Relaxed surfaces of CsCu2VSe4 (Ama2)

Miller indices refer to the conventional cell with roughly a = 7.8 Å, b = 19.4 Å, c = 5.7 Å. A slab's termination, or an adsorbate's site, needn't be the most stable one. Unless it was free, the lattice is the bulk crystal's, which may come from another functional.

A (010) slab (4 Cs, 8 Cu, 16 Se and 4 V atoms), relaxed in r2SCAN+rVV10:
32
Lattice="5.5916 0 0 0 7.6578 0 0 0 33.7534" pbc="T T F"
Se 2.874 1.914 8.156
Cs 2.728 5.743 8.577
Se 5.509 0.016 10.014
Cu 1.383 1.914 10.013
V 4.173 1.914 10.019
Se 5.509 3.813 10.014
Se 2.81 1.914 11.944
Cu 4.25 0.003 12.041
Cu 4.25 3.826 12.041
Se 2.81 5.743 12.133
Cu 1.364 5.743 14.041
V 4.17 5.743 14.049
Se 5.5 3.849 14.075
Se 5.5 7.638 14.075
Cs 2.789 1.914 15.613
Se 2.841 5.743 15.908
Se 0.045 1.914 17.846
Cs 5.584 5.743 18.141
Se 2.704 0.02 19.679
V 1.374 1.914 19.704
Cu 4.16 1.914 19.712
Se 2.704 3.809 19.679
Se 0.014 1.914 21.62
Cu 1.454 3.832 21.712
Cu 1.454 7.655 21.712
Se 0.015 5.743 21.809
Se 2.713 3.845 23.739
V 1.377 5.743 23.735
Cu 4.178 5.743 23.74
Se 2.713 7.642 23.739
Cs 5.524 1.914 25.176
Se 0.078 5.743 25.598
